Relaxed point defects in Cs2Zn3Sn2S8 (C2)

Each is one defect in a periodic cell, named by the atoms that it adds and removes. Nearby atoms may have rearranged, and its site needn't be the most stable one. Unless it was free, the lattice is the bulk crystal's, which may come from another functional.

Cs in place of one S atom (Cs9S31Sn8Zn12, charge -1), loosely relaxed in r2SCAN:
60
Lattice="10.9099 0 0.0039 5.4493 0 10.9123 2.7247 -12.7213 5.4562" pbc="T T T"
S 9.386 -1.379 1.237
S 4.025 -1.316 1.359
Sn 5.531 -2.663 2.679
Sn 10.905 -2.741 2.755
S 9.51 -8.609 4.03
S 9.373 -4.384 3.965
S 4.009 -4.026 4.038
S 4.093 -8.672 4.138
Cs 6.741 -6.448 4.075
Cs 12.263 -6.317 4.062
S 7.012 -1.376 4.051
Cs 12.937 -0.46 4.309
Sn 10.938 -10.074 5.305
Zn 8.143 -2.993 5.304
Sn 5.382 -10.11 5.579
Zn 3.299 -3.048 5.965
Cs 9.524 -6.359 6.749
S 12.266 -3.987 6.684
S 9.652 -11.482 6.765
S 6.839 -8.654 6.833
S 12.205 -8.634 6.772
Cs 4.045 -6.509 6.791
S 6.74 -4.201 6.799
S 9.272 -1.531 6.759
S 3.898 -11.475 6.938
S 4.259 -1.213 6.865
Zn 8.389 -9.979 8.027
Zn 13.555 -9.92 8.242
Sn 10.874 -2.634 8.183
Sn 5.606 -2.687 8.286
S 7.289 -11.398 9.367
S 9.594 -8.475 9.433
S 14.929 -4.106 9.399
S 12.138 -11.422 9.531
S 14.887 -8.516 9.46
Cs 6.782 -6.497 9.514
Cs 12.273 -6.309 9.493
S 9.505 -4.121 9.48
S 12.3 -1.305 9.551
S 6.952 -1.234 9.611
Zn 8.443 -12.672 10.839
Zn 13.605 -2.762 10.841
Sn 10.818 -9.9 10.893
Zn 8.151 -2.8 10.941
Zn 16.243 -0.071 10.902
Sn 16.412 -10.073 11.046
Zn 12.877 -12.293 11.516
S 6.757 -4.248 12.07
Cs 15.002 -6.425 12.195
S 12.244 -4.158 12.216
S 12.21 -8.557 12.317
Cs 9.523 -6.287 12.252
S 9.666 -11.408 12.374
S 6.996 -8.447 12.376
S 14.596 -11.656 12.7
Zn 8.2 -9.968 13.614
Zn 13.479 -9.994 13.746
S 17.763 -11.479 14.821
S 12.152 -11.482 15.045
Zn 13.619 -12.707 16.363

Cs in place of one S atom (Cs9S31Sn8Zn12, charge -3), loosely relaxed in r2SCAN:
60
Lattice="10.9099 0 0.0039 5.4493 0 10.9123 2.7247 -12.7213 5.4562" pbc="T T T"
Zn 5.411 -0.036 0.064
S 9.302 -1.346 1.012
S 4.049 -1.298 1.419
Sn 5.514 -3.039 2.707
Sn 10.721 -2.558 2.699
S 9.365 -4.327 3.908
S 7.003 -1.353 3.949
S 9.509 -8.616 3.987
Cs 6.71 -6.329 4.023
Cs 12.238 -6.231 4.115
S 4.14 -8.673 4.15
Cs 2.269 -0.899 4.43
S 3.785 -4.152 4.725
Zn 8.12 -2.914 5.201
Sn 10.929 -10.067 5.298
Sn 5.404 -10.139 5.581
Cs 9.53 -6.36 6.726
S 9.641 -11.454 6.766
S 12.233 -8.671 6.772
S 6.87 -8.644 6.8
Cs 4.11 -6.673 6.83
S 6.932 -4.22 6.774
S 11.976 -3.934 6.807
Zn 14.2 -3.301 6.751
S 9.105 -1.48 6.789
S 4.396 -1.137 6.921
S 3.929 -11.521 6.954
Zn 8.372 -9.97 8.031
Sn 5.886 -2.571 8.149
Zn 13.601 -9.988 8.271
Sn 10.648 -2.625 8.281
S 14.99 -3.982 8.996
S 7.201 -11.364 9.341
S 9.565 -8.439 9.421
Cs 12.299 -6.385 9.369
S 12.076 -11.394 9.47
S 14.982 -8.67 9.541
Cs 6.77 -6.437 9.533
S 12.189 -1.26 9.481
S 9.342 -4.129 9.597
S 7.034 -1.168 9.679
Zn 13.595 -2.795 10.598
Zn 8.457 -12.706 10.727
Zn 16.247 -0.019 10.845
Sn 10.805 -9.863 10.873
Zn 8.156 -2.714 11.093
Sn 5.625 -10.13 11.152
Zn 12.8 -12.361 11.409
S 12.559 -4.353 11.804
S 6.658 -4.124 12.14
Cs 15.05 -6.457 12.182
S 9.607 -11.348 12.311
S 12.196 -8.525 12.294
Cs 9.587 -6.096 12.349
S 7.115 -8.292 12.377
S 14.526 -11.654 12.531
Zn 8.22 -9.877 13.597
Zn 13.481 -10.001 13.678
S 17.761 -11.41 14.773
S 12.203 -11.453 15.033

Cs in place of one S atom (Cs9S31Sn8Zn12, charge +2, atomic moments summing to 0.7 μB), loosely relaxed in r2SCAN:
60
Lattice="10.9099 0 0.0039 5.4493 0 10.9123 2.7247 -12.7213 5.4562" pbc="T T T"
S 4.086 -1.238 1.346
S 9.439 -1.169 1.337
Sn 10.056 -3.486 1.724
Sn 5.548 -2.58 2.715
Cs 12.371 -1.283 3.691
S 4.087 -8.596 4.077
S 9.534 -8.64 4.144
Cs 6.856 -6.296 4.096
Cs 12.281 -6.309 4.077
S 4.099 -4.028 4.056
S 9.65 -4.046 4.133
S 6.943 -1.2 4.087
Zn 8.181 -2.726 5.352
Zn 8.175 -12.613 5.458
Sn 10.936 -10.07 5.486
Sn 5.444 -10.027 5.453
Zn 3.345 -3.03 5.943
Cs 4.109 -6.475 6.849
Cs 9.555 -6.338 6.816
S 6.823 -4.052 6.818
S 12.383 -4.033 6.791
S 9.464 -1.303 6.778
S 9.578 -11.479 6.914
S 4.052 -11.43 6.869
S 6.827 -8.641 6.852
S 12.253 -8.607 6.872
S 4.121 -1.18 6.941
Zn 8.182 -10.053 8.155
Zn 13.604 -10.007 8.175
Sn 10.952 -2.604 8.16
Sn 5.609 -2.586 8.275
S 12.289 -1.04 9.396
S 6.817 -11.53 9.479
S 12.221 -11.426 9.511
S 15.018 -8.677 9.509
S 9.485 -8.591 9.499
S 9.617 -4.054 9.521
Cs 6.821 -6.3 9.576
Cs 12.317 -6.326 9.559
S 15.003 -3.939 9.625
S 7.008 -1.161 9.575
Zn 13.504 -2.383 10.742
Zn 8.243 -12.702 10.924
Sn 5.509 -10.07 10.883
Sn 10.802 -9.995 10.904
Zn 8.244 -2.68 10.872
Zn 5.455 0.001 10.882
Zn 13.223 -12.212 11.376
S 12.399 -3.953 12.221
S 6.874 -8.665 12.278
S 12.222 -8.659 12.324
Cs 14.96 -6.793 12.296
Cs 9.574 -6.336 12.273
S 6.991 -4.035 12.298
S 9.571 -11.46 12.363
S 15.051 -11.429 12.401
Zn 8.202 -10.036 13.676
Zn 13.607 -10.003 13.744
S 12.216 -11.456 14.937
S 17.725 -11.454 14.933

Cs in place of one S atom (Cs9S31Sn8Zn12, charge -2, atomic moments summing to 0.7 μB), loosely relaxed in r2SCAN:
60
Lattice="10.9099 0 0.0039 5.4493 0 10.9123 2.7247 -12.7213 5.4562" pbc="T T T"
Zn 5.413 -0.01 0.008
S 9.374 -1.381 1.206
S 3.947 -1.261 1.321
Sn 5.542 -2.731 2.666
Sn 10.88 -2.734 2.739
S 9.512 -8.606 4.017
S 9.379 -4.38 3.967
Cs 6.738 -6.407 4.05
Cs 12.244 -6.315 4.072
S 7.081 -1.329 4.087
S 4.108 -8.649 4.157
S 3.931 -4.158 4.169
Cs 12.973 -0.468 4.311
Sn 10.928 -10.077 5.301
Zn 8.139 -2.976 5.295
Sn 5.388 -10.109 5.581
Zn 3.268 -3.107 6.015
Cs 9.522 -6.343 6.747
S 12.219 -4.002 6.739
S 9.638 -11.473 6.761
S 6.845 -8.64 6.825
S 12.199 -8.642 6.771
Cs 4.06 -6.53 6.804
S 6.777 -4.221 6.793
S 9.261 -1.537 6.777
S 3.889 -11.467 6.932
S 4.242 -1.231 6.854
Zn 8.388 -9.965 8.025
Sn 5.627 -2.687 8.242
Sn 10.848 -2.64 8.226
Zn 13.565 -9.919 8.25
S 14.96 -4.109 9.35
S 7.3 -11.363 9.398
S 9.593 -8.46 9.43
S 12.13 -11.391 9.526
S 14.933 -8.556 9.479
Cs 6.789 -6.482 9.521
Cs 12.286 -6.334 9.458
S 9.465 -4.133 9.503
S 12.293 -1.304 9.567
S 6.941 -1.229 9.591
Zn 8.457 -12.709 10.833
Zn 13.617 -2.804 10.811
Sn 10.805 -9.885 10.9
Zn 16.242 -0.08 10.89
Zn 8.144 -2.772 10.952
Sn 5.548 -10.076 11.092
Zn 12.834 -12.307 11.508
S 12.361 -4.272 12.088
S 6.741 -4.233 12.072
Cs 15.02 -6.425 12.185
S 12.206 -8.538 12.307
Cs 9.548 -6.216 12.273
S 9.641 -11.382 12.377
S 7.04 -8.399 12.374
S 14.558 -11.659 12.68
Zn 8.215 -9.926 13.629
Zn 13.473 -9.982 13.73
S 17.77 -11.457 14.812
S 12.161 -11.456 15.034

Zn in place of one S atom (Cs8S31Sn8Zn13, charge +2), relaxed in r2SCAN:
60
Lattice="10.9099 0 0.0039 5.4493 0 10.9123 2.7247 -12.7213 5.4562" pbc="T T T"
S 4.026 -1.326 1.355
S 9.491 -1.287 1.39
Zn 2.408 -0.302 2.741
Sn 5.521 -2.69 2.79
Sn 11.252 -2.354 2.806
S 4.049 -8.679 4.077
S 9.511 -8.659 4.087
Cs 6.844 -6.359 4.089
Cs 12.251 -6.351 4.085
S 4.007 -4.065 4.084
S 9.726 -3.886 4.063
S 6.89 -1.224 4.091
Sn 5.45 -10.08 5.414
Zn 8.27 -2.688 5.398
Sn 10.876 -10.093 5.473
Zn 5.448 -0.097 5.499
Zn 3.087 -2.958 5.84
Cs 4.066 -6.472 6.828
Cs 9.532 -6.334 6.791
S 6.842 -4.074 6.758
S 12.279 -4.085 6.801
S 3.97 -11.479 6.854
S 9.533 -11.52 6.92
S 6.771 -8.708 6.868
S 12.228 -8.668 6.874
S 9.435 -1.285 6.906
S 4.037 -1.241 6.939
Zn 8.137 -10.111 8.14
Sn 5.54 -2.686 8.231
Sn 10.943 -2.651 8.229
Zn 13.506 -10.043 8.264
S 6.644 -11.621 9.5
S 12.182 -11.529 9.515
S 9.432 -8.696 9.51
S 14.927 -8.694 9.548
Cs 6.8 -6.374 9.546
S 9.541 -4.114 9.522
S 14.968 -4.096 9.506
Cs 12.249 -6.382 9.572
S 12.35 -1.263 9.59
S 6.921 -1.232 9.555
Zn 8.125 -2.797 10.847
Zn 16.229 -0.116 10.846
Sn 10.805 -10.06 10.927
Sn 16.255 -10.077 10.972
Zn 13.701 -2.688 10.95
Zn 13.306 -12.412 11.262
S 9.48 -11.494 12.344
S 6.779 -8.684 12.267
S 12.238 -8.68 12.294
Cs 9.503 -6.368 12.27
Cs 15.003 -6.219 12.305
S 6.843 -4.076 12.251
S 12.259 -4.091 12.275
S 15.005 -11.54 12.437
Zn 8.116 -10.072 13.651
Zn 13.589 -10.035 13.689
S 12.228 -11.527 14.937
S 17.66 -11.484 14.926
Zn 13.656 -12.687 16.352

Zn in place of one S atom (Cs8S31Sn8Zn13, charge +4), loosely relaxed in r2SCAN:
60
Lattice="10.9099 0 0.0039 5.4493 0 10.9123 2.7247 -12.7213 5.4562" pbc="T T T"
Zn 10.606 -0.016 0.129
S 4.12 -1.234 1.354
S 9.308 -1.214 1.523
Sn 10.846 -2.637 2.712
Sn 5.553 -2.653 2.838
S 4.04 -8.845 3.992
Cs 12.277 -6.283 4.074
S 4.056 -3.992 4.124
S 9.535 -4.039 4.129
S 12.313 -1.196 4.124
S 6.934 -1.14 4.105
S 9.468 -8.514 4.192
Cs 6.79 -6.362 4.151
Zn 8.308 -12.706 5.475
Sn 10.917 -9.939 5.462
Zn 2.781 -2.624 5.534
Zn 8.242 -2.597 5.47
Zn 5.508 -0.08 5.549
S 4.048 -11.399 6.733
S 12.278 -8.531 6.841
Cs 4.079 -6.274 6.773
S 12.304 -3.983 6.824
S 6.846 -3.943 6.827
S 9.472 -1.151 6.826
S 9.659 -11.467 6.876
Cs 9.573 -6.204 6.869
S 3.979 -1.11 6.885
Zn 5.437 -12.663 8.106
Zn 13.579 -9.906 8.177
Sn 5.445 -2.537 8.159
Sn 10.928 -2.535 8.184
Zn 8.691 -10.342 8.543
S 15.141 -8.579 9.294
S 6.875 -11.403 9.518
S 12.287 -11.381 9.493
Cs 6.854 -6.196 9.542
S 12.413 -1.194 9.538
S 9.581 -8.598 9.628
Cs 12.313 -6.243 9.565
S 15.055 -3.952 9.586
S 9.52 -3.942 9.554
S 6.801 -1.021 9.673
Sn 16.291 -9.93 10.881
Zn 8.181 -2.603 10.88
Zn 13.611 -2.646 10.928
Zn 13.605 -12.587 10.97
Sn 11.012 -9.986 11.01
S 6.728 -8.497 12.217
S 15.061 -11.382 12.325
S 12.36 -8.525 12.317
Cs 9.536 -6.29 12.292
Cs 14.99 -6.236 12.26
S 12.268 -4.046 12.294
S 6.868 -3.943 12.266
S 9.513 -11.366 12.409
Zn 7.916 -9.927 13.532
Zn 13.755 -9.875 13.603
S 12.568 -11.502 14.824
S 17.616 -11.421 14.939
Sn 10.321 -11.044 15.27

Zn in place of one S atom (Cs8S31Sn8Zn13, charge -2), relaxed in r2SCAN:
60
Lattice="10.9099 0 0.0039 5.4493 0 10.9123 2.7247 -12.7213 5.4562" pbc="T T T"
Zn 10.833 -0.164 0.211
S 9.285 -1.468 1.285
S 3.987 -1.286 1.341
Sn 5.436 -2.651 2.72
Sn 10.982 -2.691 2.676
Zn 12.567 -0.724 3.722
S 4.068 -8.377 3.88
S 9.441 -4.197 4.018
S 9.674 -8.594 4.098
Cs 6.805 -6.414 4.091
Cs 12.29 -6.281 4.064
S 3.937 -3.899 4.115
S 6.875 -1.246 4.07
Zn 8.204 -2.744 5.339
Zn 13.51 -2.303 5.439
Sn 5.275 -10.109 5.512
Sn 10.955 -10.089 5.5
Cs 4.094 -6.398 6.736
S 12.316 -3.957 6.709
S 9.496 -1.286 6.727
S 6.952 -8.529 6.804
Cs 9.607 -6.338 6.774
S 6.836 -4.057 6.794
S 9.548 -11.488 6.886
S 12.353 -8.72 6.923
S 4.076 -1.166 6.916
S 3.872 -11.984 7.453
Zn 8.19 -9.971 8.102
Sn 10.881 -2.656 8.136
Sn 5.46 -2.655 8.206
Zn 13.598 -10.191 8.313
S 14.916 -4.158 9.437
S 6.867 -11.461 9.478
S 15.004 -8.69 9.502
Cs 6.83 -6.434 9.456
Cs 12.283 -6.397 9.507
S 9.527 -4.118 9.476
S 12.281 -1.284 9.522
S 9.601 -8.674 9.551
S 6.864 -1.285 9.63
S 12.261 -11.543 9.69
Zn 13.535 -2.794 10.814
Sn 5.499 -10.053 10.906
Zn 8.14 -2.799 10.911
Zn 8.221 -12.71 10.951
Sn 10.908 -10.07 11.034
Zn 13.777 -12.657 11.117
S 6.791 -4.292 12.072
Cs 9.514 -6.321 12.198
Cs 14.987 -6.337 12.237
S 12.184 -4.151 12.248
S 6.824 -8.598 12.265
S 12.349 -8.599 12.294
S 9.512 -11.44 12.433
S 15.13 -11.385 12.464
Zn 13.695 -9.977 13.714
Zn 8.204 -9.912 13.704
S 12.351 -11.41 14.854
S 17.868 -11.439 15.068
Zn 13.584 -12.661 16.306

Zn in place of one S atom (Cs8S31Sn8Zn13, charge -4), relaxed in r2SCAN:
60
Lattice="10.9099 0 0.0039 5.4493 0 10.9123 2.7247 -12.7213 5.4562" pbc="T T T"
Zn 10.879 -0.157 0.23
S 9.371 -1.478 1.321
S 4.02 -1.359 1.302
Sn 5.474 -2.665 2.726
Sn 11.083 -2.628 2.849
S 4.02 -8.321 3.752
Zn 2.207 -0.136 3.916
Cs 12.27 -6.339 4.003
S 9.461 -4.309 4.026
S 9.593 -8.572 4.105
Cs 6.772 -6.412 4.099
S 3.95 -3.907 4.095
S 7.017 -1.388 4.078
Zn 13.534 -2.205 5.321
Sn 10.971 -10.091 5.38
Zn 8.257 -2.886 5.368
Zn 5.63 -0.033 5.432
Sn 5.115 -9.895 5.708
Cs 4.06 -6.365 6.689
S 12.369 -3.892 6.653
S 9.515 -1.336 6.68
S 9.623 -11.495 6.791
S 12.304 -8.688 6.831
Cs 9.627 -6.35 6.779
S 6.836 -4.126 6.842
S 7.046 -8.485 6.856
S 4.155 -1.174 6.86
S 3.933 -11.912 7.439
Zn 8.255 -10.022 8.055
Sn 10.923 -2.644 8.118
Sn 5.478 -2.655 8.208
Zn 13.634 -10.061 8.269
S 7.191 -11.715 9.236
S 14.829 -8.433 9.402
S 9.538 -4.123 9.43
S 14.915 -4.141 9.438
S 9.627 -8.677 9.521
Cs 6.782 -6.512 9.5
Cs 12.242 -6.356 9.489
S 6.895 -1.305 9.637
S 12.265 -1.316 9.592
S 12.333 -11.49 9.679
Sn 16.088 -10.307 10.804
Zn 8.155 -2.841 10.907
Zn 13.577 -2.794 10.874
Sn 10.93 -10.054 11.008
Zn 13.785 -12.532 11.216
S 6.692 -8.753 12.145
Cs 9.48 -6.322 12.129
S 6.789 -4.263 12.105
Cs 14.992 -6.404 12.212
S 12.296 -8.574 12.329
S 12.204 -4.185 12.254
S 9.566 -11.449 12.401
S 14.875 -11.434 12.867
Zn 8.173 -9.87 13.563
Zn 13.458 -9.99 13.883
S 17.971 -11.432 15.036
S 12.08 -11.351 15.123
Zn 13.538 -12.634 16.328

Zn in place of one S atom (Cs8S31Sn8Zn13, charge +3, atomic moments summing to 0.7 μB), relaxed in r2SCAN:
60
Lattice="10.9099 0 0.0039 5.4493 0 10.9123 2.7247 -12.7213 5.4562" pbc="T T T"
Zn 10.721 -0.044 0.084
S 4.098 -1.228 1.34
S 9.348 -1.229 1.461
Sn 10.841 -2.641 2.711
Sn 5.536 -2.637 2.824
S 4.042 -8.586 3.95
Cs 6.793 -6.376 4.135
Cs 12.275 -6.278 4.079
S 4.056 -3.993 4.113
S 9.522 -4.034 4.131
S 12.314 -1.229 4.142
S 6.924 -1.147 4.117
S 9.527 -8.497 4.185
Zn 8.277 -12.662 5.442
Sn 10.949 -9.95 5.463
Zn 8.227 -2.604 5.49
Zn 2.787 -2.653 5.553
Zn 5.501 -0.069 5.57
S 3.992 -11.385 6.833
Cs 4.071 -6.322 6.753
S 6.833 -4 6.802
S 12.288 -4.005 6.831
S 9.473 -1.155 6.843
S 9.673 -11.478 6.868
S 12.263 -8.535 6.878
Cs 9.575 -6.213 6.86
S 3.998 -1.163 6.898
Zn 5.405 -12.66 8.11
Zn 13.582 -9.939 8.197
Sn 5.434 -2.624 8.19
Sn 10.922 -2.548 8.194
Zn 8.703 -10.352 8.534
S 15.125 -8.571 9.323
S 6.878 -11.411 9.511
S 12.27 -11.388 9.516
Cs 6.849 -6.209 9.54
S 12.398 -1.201 9.548
S 9.577 -8.59 9.604
Cs 12.298 -6.263 9.561
S 9.533 -3.973 9.562
S 14.985 -4.045 9.569
S 6.808 -1.177 9.613
Sn 16.307 -9.93 10.877
Zn 13.61 -2.668 10.912
Zn 8.144 -2.642 10.875
Zn 13.606 -12.596 10.975
Sn 11 -9.977 11.01
S 6.725 -8.473 12.202
S 15.077 -11.385 12.316
S 12.385 -8.527 12.297
Cs 9.538 -6.268 12.265
Cs 14.987 -6.237 12.275
S 6.859 -3.985 12.298
S 12.264 -4.042 12.302
S 9.49 -11.319 12.383
Zn 13.789 -9.871 13.612
Zn 7.975 -9.822 13.556
S 12.577 -11.371 14.874
S 17.695 -11.382 14.939
Sn 10.261 -10.875 15.27

Zn in place of one Cs atom (Cs7S32Sn8Zn13, charge +1), relaxed in r2SCAN:
60
Lattice="10.9099 0 0.0039 5.4493 0 10.9123 2.7247 -12.7213 5.4562" pbc="T T T"
S 4.045 -1.331 1.345
S 9.522 -1.255 1.407
Sn 5.484 -2.724 2.689
Sn 10.94 -2.728 2.714
S 4.077 -8.745 4.02
S 4.106 -4.148 4.048
S 6.92 -1.309 4.015
S 12.343 -1.24 4.019
S 9.573 -8.737 4.061
S 9.61 -4.16 4.114
Cs 6.672 -6.475 4.215
Cs 12.484 -6.448 4.254
Zn 2.802 -2.659 5.191
Zn 8.232 -2.73 5.345
Sn 10.947 -10.169 5.427
Sn 5.428 -10.111 5.445
Zn 10.92 -0.003 5.428
Zn 8.102 -12.615 5.536
S 6.976 -4.158 6.738
S 9.377 -1.213 6.75
S 6.846 -8.751 6.826
S 12.323 -8.761 6.798
Cs 9.581 -6.534 6.798
S 12.265 -3.914 6.843
S 4.177 -1.372 6.769
S 4.128 -11.563 6.872
S 9.602 -11.565 6.897
Sn 5.787 -2.669 8.118
Zn 8.203 -10.113 8.167
Zn 13.671 -10.127 8.161
Sn 10.592 -2.667 8.184
Zn 13.649 -2.611 8.158
S 6.798 -11.562 9.43
Cs 6.624 -6.498 9.366
Cs 12.493 -6.463 9.36
S 12.261 -11.536 9.454
S 15.015 -8.763 9.522
S 9.564 -8.703 9.501
S 9.433 -4.213 9.55
S 15.027 -3.919 9.479
S 12.211 -1.396 9.558
S 7.018 -1.245 9.57
Zn 8.306 -12.629 10.76
Sn 5.465 -10.16 10.909
Sn 10.946 -10.106 10.893
Zn 5.474 -0.027 10.884
Zn 8.173 -2.774 10.958
Zn 13.628 -2.684 11.132
Cs 9.532 -6.48 12.186
S 6.804 -4.175 12.232
S 9.574 -11.531 12.315
S 6.827 -8.728 12.281
S 12.309 -8.692 12.281
S 12.321 -4.193 12.27
S 15.033 -11.588 12.352
Cs 15.014 -6.491 12.352
Zn 8.165 -10.135 13.623
Zn 13.659 -10.113 13.62
S 17.705 -11.615 14.888
S 12.262 -11.519 14.912

Zn in place of one Sn atom (Cs8S32Sn7Zn13, charge -2), relaxed in r2SCAN:
60
Lattice="10.9099 0 0.0039 5.4493 0 10.9123 2.7247 -12.7213 5.4562" pbc="T T T"
S 9.505 -1.258 1.341
S 4.026 -1.259 1.36
Sn 5.447 -2.661 2.715
Sn 10.905 -2.654 2.723
S 9.592 -8.636 4.036
S 4.081 -8.567 4.063
Cs 6.803 -6.52 4.106
Cs 12.3 -6.398 4.111
S 4.08 -4.098 4.098
S 9.512 -4.093 4.086
S 6.873 -1.265 4.089
S 12.34 -1.274 4.098
Zn 8.098 -12.6 5.406
Zn 2.804 -12.598 5.517
Sn 10.906 -10.081 5.457
Zn 5.451 -9.949 5.459
Zn 2.733 -2.698 5.46
Zn 8.169 -2.693 5.458
S 4.164 -11.369 6.838
S 6.82 -8.561 6.849
Cs 4.101 -6.515 6.803
Cs 9.512 -6.399 6.802
S 6.824 -4.099 6.814
S 12.296 -4.097 6.832
S 4.034 -1.264 6.818
S 9.476 -1.269 6.817
S 9.54 -11.467 6.889
S 12.225 -8.642 6.88
Zn 13.694 -10.101 8.117
Zn 8.11 -9.966 8.09
Sn 5.456 -2.66 8.195
Sn 10.907 -2.653 8.192
S 6.815 -11.458 9.468
S 12.263 -11.474 9.482
S 9.546 -8.643 9.538
Cs 6.819 -6.409 9.538
Cs 12.268 -6.38 9.545
S 9.51 -4.096 9.542
S 14.961 -4.101 9.544
S 6.872 -1.254 9.549
S 14.963 -8.642 9.557
S 12.308 -1.256 9.572
Zn 8.177 -12.684 10.906
Zn 13.628 -12.712 10.906
Sn 10.908 -10.075 10.918
Sn 16.355 -10.077 10.909
Zn 8.17 -2.674 10.909
Zn 13.625 -2.68 10.915
S 9.537 -11.461 12.349
S 14.988 -11.474 12.34
S 6.805 -8.642 12.282
S 12.302 -8.643 12.271
Cs 9.534 -6.411 12.286
Cs 14.994 -6.379 12.282
S 6.837 -4.098 12.28
S 12.297 -4.108 12.286
Zn 13.572 -10.101 13.718
Zn 8.244 -9.969 13.727
S 17.727 -11.464 14.942
S 12.191 -11.37 14.992

Zn in place of one Sn atom (Cs8S32Sn7Zn13, charge -1, atomic moments summing to 0.7 μB), relaxed in r2SCAN:
60
Lattice="10.9099 0 0.0039 5.4493 0 10.9123 2.7247 -12.7213 5.4562" pbc="T T T"
S 9.492 -1.253 1.348
S 4.023 -1.257 1.367
Sn 5.448 -2.654 2.723
Sn 10.904 -2.646 2.723
S 4.107 -8.639 4.065
S 9.55 -8.632 4.076
Cs 6.807 -6.454 4.114
Cs 12.286 -6.374 4.099
S 4.077 -4.098 4.099
S 9.514 -4.081 4.092
S 6.887 -1.259 4.082
S 12.339 -1.258 4.093
Zn 2.785 -12.641 5.488
Sn 10.909 -10.078 5.46
Zn 5.454 -10.008 5.457
Zn 2.732 -2.688 5.454
Zn 8.167 -2.685 5.465
S 4.146 -11.395 6.817
S 6.796 -8.636 6.849
S 12.267 -8.633 6.844
Cs 4.097 -6.453 6.801
Cs 9.527 -6.373 6.818
S 6.824 -4.101 6.816
S 12.295 -4.084 6.829
S 4.02 -1.258 6.826
S 9.475 -1.256 6.825
S 9.545 -11.469 6.891
Zn 13.692 -10.098 8.108
Zn 8.13 -10.006 8.123
Sn 5.454 -2.655 8.191
Sn 10.907 -2.645 8.196
S 6.81 -11.463 9.486
S 12.277 -11.463 9.472
S 9.543 -8.644 9.531
S 14.995 -8.643 9.524
Cs 12.273 -6.37 9.548
S 9.518 -4.091 9.547
S 14.963 -4.097 9.54
S 6.88 -1.253 9.537
Cs 6.826 -6.376 9.551
S 12.319 -1.249 9.566
Zn 8.174 -12.717 10.905
Zn 13.627 -12.717 10.909
Sn 10.907 -10.078 10.905
Sn 16.354 -10.078 10.925
Zn 8.172 -2.672 10.908
Zn 13.626 -2.681 10.914
S 9.536 -11.468 12.332
S 6.809 -8.64 12.292
S 12.269 -8.642 12.302
Cs 9.528 -6.378 12.275
Cs 14.991 -6.37 12.282
S 6.834 -4.09 12.278
S 12.296 -4.099 12.291
S 14.98 -11.468 12.351
Zn 13.577 -10.092 13.716
Zn 8.223 -10.006 13.695
S 17.718 -11.466 14.934
S 12.209 -11.389 15
Zn 13.564 -12.636 16.331

Sn in place of one S atom (Cs8S31Sn9Zn12, charge -2), relaxed in r2SCAN:
60
Lattice="10.9099 0 0.0039 5.4493 0 10.9123 2.7247 -12.7213 5.4562" pbc="T T T"
S 9.302 -1.391 1.304
S 3.47 -0.708 1.292
Sn 5.392 -2.647 2.507
Sn 10.794 -2.666 2.702
S 4.143 -8.532 3.974
S 9.67 -8.586 4.094
Cs 6.844 -6.34 4.08
Cs 12.335 -6.337 4.126
S 12.237 -1.28 4.085
S 4.064 -4.187 4.177
S 9.555 -4.122 4.153
S 6.916 -1.32 4.153
Zn 7.989 -12.599 5.446
Sn 5.509 -10.037 5.382
Zn 2.726 -2.767 5.381
Zn 5.499 -0.078 5.443
Sn 10.951 -10.104 5.49
Zn 8.17 -2.691 5.473
S 6.946 -8.515 6.782
Cs 4.111 -6.462 6.807
Cs 9.617 -6.355 6.841
S 6.874 -4.181 6.791
S 3.951 -1.288 6.755
S 9.5 -11.456 6.878
S 12.415 -8.775 6.884
S 12.262 -4.061 6.874
S 9.474 -1.254 6.864
Sn 4.183 -11.831 7.016
Sn 5.378 -2.757 8.041
Zn 8.203 -9.941 8.147
Sn 10.886 -2.629 8.245
Zn 13.777 -10.084 8.466
S 6.73 -1.294 9.344
S 6.899 -11.416 9.485
Cs 12.298 -6.395 9.52
S 14.959 -4.172 9.468
S 12.23 -11.439 9.575
S 9.577 -8.601 9.551
S 15.087 -8.532 9.633
Cs 6.869 -6.318 9.561
S 9.459 -3.984 9.639
S 12.234 -1.296 9.723
Zn 16.218 -0.181 10.811
Sn 5.552 -10.037 10.923
Zn 13.527 -2.914 10.923
Zn 8.065 -2.468 10.88
Zn 13.608 -12.711 10.96
Sn 10.874 -10.049 11
S 12.455 -4.433 12.244
S 15.065 -11.438 12.305
S 6.889 -8.608 12.316
S 12.32 -8.576 12.255
Cs 15.113 -6.369 12.317
Cs 9.555 -6.255 12.272
S 6.828 -3.99 12.257
S 9.5 -11.462 12.386
Zn 13.769 -9.924 13.58
Zn 8.212 -10.006 13.71
S 12.396 -11.313 14.753
S 17.672 -11.477 14.887
